Relaxed structures: I4/mmm In(001) on Cmcm ScGe(111)

8 cells of In(001) on 3 of ScGe(111), with [010] along [11-2]; the film is strained by +0.1% and −1.8% in the plane and +2.2% along its normal. The learned potential PET-MAD placed the film on the substrate, for up to three pairs of terminations. DFT then relaxed up to 6 Å on each side of the interface, with the rest of the substrate held and the rest of the film rigid, and the same atoms of each slab alone.

The interface (Ge30In40Sc30), relaxed in r2SCAN+rVV10:
100
Lattice="-3.9333 5.2909 0 -12.3167 -5.2909 0 0 0 38.4" pbc="T T F"
Ge -13.283 -3.725 7.584
Ge -11.8 1.566 7.584
Ge -6.383 1.566 7.584
Sc -12.041 -1.152 7.896
Sc -6.625 -1.152 7.896
Sc -5.141 4.139 7.896
Ge -14.769 -1.812 8.348
Ge -9.353 -1.812 8.348
Ge -7.869 3.479 8.348
Sc -10.65 -4.284 8.402
Sc -9.167 1.007 8.402
Sc -3.75 1.007 8.402
Ge -13.205 -0.966 10.341
Ge -7.789 -0.966 10.341
Ge -2.372 -0.966 10.341
Sc -11.999 1.563 10.424
Sc -6.582 1.563 10.424
Sc -1.166 1.563 10.424
Sc -10.621 -1.675 11.01
Sc -5.204 -1.675 11.01
Sc -3.721 3.616 11.01
Ge -10.931 -4.435 11.142
Ge -9.448 0.856 11.142
Ge -4.031 0.856 11.142
Ge -9.253 -3.596 12.94
Ge -7.77 1.695 12.94
Ge -2.353 1.695 12.94
Sc -13.49 -1.073 13.065
Sc -8.073 -1.073 13.065
Sc -2.657 -1.073 13.065
Sc -12.11 -4.314 13.665
Sc -10.627 0.977 13.665
Sc -5.21 0.977 13.665
Ge -10.93 -1.791 13.789
Ge -5.513 -1.791 13.789
Ge -4.03 3.5 13.789
Ge -14.681 -0.921 15.6
Ge -9.257 -0.923 15.607
Ge -3.844 -0.933 15.622
Sc -9.562 -3.682 15.713
Sc -8.09 1.61 15.729
Sc -2.641 1.595 15.682
Sc -12.125 -1.624 16.284
Sc -6.697 -1.634 16.309
Sc -5.21 3.649 16.316
Ge -12.413 -4.396 16.429
Ge -10.923 0.901 16.398
Ge -5.534 0.882 16.383
Ge -3.824 1.738 18.161
Ge -10.775 -3.512 18.276
Sc -14.955 -1.023 18.386
Sc -9.547 -1.009 18.384
Ge -9.307 1.754 18.358
Sc -4.113 -1.025 18.452
Sc -12.087 1.091 18.867
Sc -6.632 1.131 18.878
Ge -12.322 -1.622 19.021
Sc -1.238 1.108 18.976
Ge -6.939 -1.623 19.058
Ge -5.394 3.65 19.083
In -3.982 1.855 20.971
In -11.227 -4.527 21.13
In -8.721 -2.505 21.308
In -10.654 -0.041 21.314
In -8.213 2.195 21.284
In -13.596 -2.017 21.44
In -6.027 -0.397 21.476
In -1.996 -0.574 21.591
In -11.06 -2.323 23.585
In -12.989 0.385 23.602
In -10.398 2.303 23.572
In -8.418 -0.294 23.65
In -5.99 1.997 23.681
In -3.513 4.023 23.72
In -4.106 -0.717 23.871
In -1.507 1.408 23.926
In -11.582 -4.279 26.151
In -8.995 -2.294 26.151
In -13.549 -1.633 26.151
In -6.407 -0.31 26.151
In -10.961 0.351 26.151
In -3.819 1.674 26.151
In -8.374 2.335 26.151
In -5.786 4.319 26.151
In -6.717 -2.632 28.524
In -11.271 -1.97 28.524
In -4.13 -0.647 28.524
In -8.684 0.014 28.524
In -13.238 0.675 28.524
In -1.542 1.337 28.524
In -6.096 1.998 28.524
In -3.509 3.982 28.524
In -11.581 -4.281 30.913
In -8.994 -2.296 30.913
In -13.548 -1.635 30.913
In -6.406 -0.312 30.913
In -10.96 0.349 30.913
In -3.819 1.672 30.913
In -8.373 2.333 30.913
In -5.785 4.317 30.913

The strained slab of I4/mmm In(001) alone (In40), relaxed in r2SCAN+rVV10:
40
Lattice="-3.9333 5.2909 0 -12.3167 -5.2909 0 0 0 23.04" pbc="T T F"
In -11.554 -4.258 6.707
In -8.967 -2.274 6.707
In -13.521 -1.613 6.707
In -6.379 -0.29 6.707
In -10.933 0.371 6.707
In -3.792 1.694 6.707
In -8.346 2.355 6.707
In -5.758 4.34 6.707
In -6.69 -2.605 9.101
In -11.244 -1.944 9.101
In -4.102 -0.621 9.101
In -8.656 0.04 9.101
In -13.21 0.702 9.101
In -1.515 1.363 9.101
In -6.069 2.024 9.101
In -3.481 4.008 9.101
In -11.554 -4.259 11.52
In -8.966 -2.275 11.52
In -13.521 -1.613 11.52
In -6.379 -0.29 11.52
In -10.933 0.371 11.52
In -3.791 1.694 11.52
In -8.345 2.355 11.52
In -5.758 4.339 11.52
In -6.689 -2.612 13.893
In -11.243 -1.95 13.893
In -4.101 -0.628 13.893
In -8.656 0.034 13.893
In -13.21 0.695 13.893
In -1.514 1.356 13.893
In -6.068 2.018 13.893
In -3.481 4.002 13.893
In -11.553 -4.261 16.281
In -8.966 -2.277 16.281
In -13.52 -1.615 16.281
In -6.378 -0.293 16.281
In -10.932 0.369 16.281
In -3.791 1.692 16.281
In -8.345 2.353 16.281
In -5.757 4.337 16.281
